Relaxed structures from a DFT study of the aqueous half-reaction [SnF3(OH)(H2O)2] + 2 e⁻ ⇌ [SnF3(OH)]²⁻ + 2 H2O

They can include metastable forms and fragments. Learned potentials proposed many of the starting structures.

A dissolved species (3 F, 1 H, 1 O and 1 Sn atoms, charge -2, singlet), relaxed in B3LYP-D4 in a continuum of water:
6
pbc="F F F"
Sn -0.931 0.27 0.039
F -0.654 -1.816 -0.2
F -0.11 0.397 -2.091
F -0.966 -0.196 2.233
O 1.129 0.607 0.446
H 1.532 0.737 -0.427

A dissolved species with 12 outer waters (3 F, 25 H, 13 O and 1 Sn atoms, charge -2, singlet), relaxed in B3LYP-D4 in a continuum of water:
42
pbc="F F F"
Sn -1.421 1.346 0.021
F -2.404 -0.526 -0.023
F -0.731 0.577 -2.176
F -1.885 1.181 2.225
O 0.452 0.552 0.625
H 1.157 0.654 -0.052
O 2.701 0.855 -1.126
H 2.276 1.282 -1.903
H 2.804 -0.09 -1.385
O -1.047 -0.745 3.887
H -1.378 -0.038 3.28
H -0.267 -0.343 4.331
O 0.615 -1.813 1.873
H 0.618 -0.946 1.376
H 0.032 -1.607 2.637
O 1.203 2.01 -3.187
H 0.429 1.472 -2.872
H 1.413 1.661 -4.065
O -0.88 3.305 3.396
H -1.126 4.074 2.861
H -1.335 2.536 2.964
O -1.127 -2.848 0.015
H -0.466 -2.62 0.714
H -1.698 -2.042 -0.001
O 0.119 -1.943 -2.251
H -0.292 -2.35 -1.446
H -0.161 -0.994 -2.208
O 1.492 1.978 2.684
H 0.75 2.577 2.925
H 1.125 1.444 1.925
O 1.341 0.347 4.857
H 1.278 0.934 5.625
H 1.452 0.954 4.077
O -2.836 0.178 -3.71
H -2.049 0.388 -3.143
H -2.772 0.785 -4.463
O 2.786 -1.852 -1.76
H 3.251 -2.064 -2.583
H 1.82 -1.936 -1.978
O -1.846 -2.421 -4.236
H -1.116 -2.371 -3.581
H -2.276 -1.542 -4.149
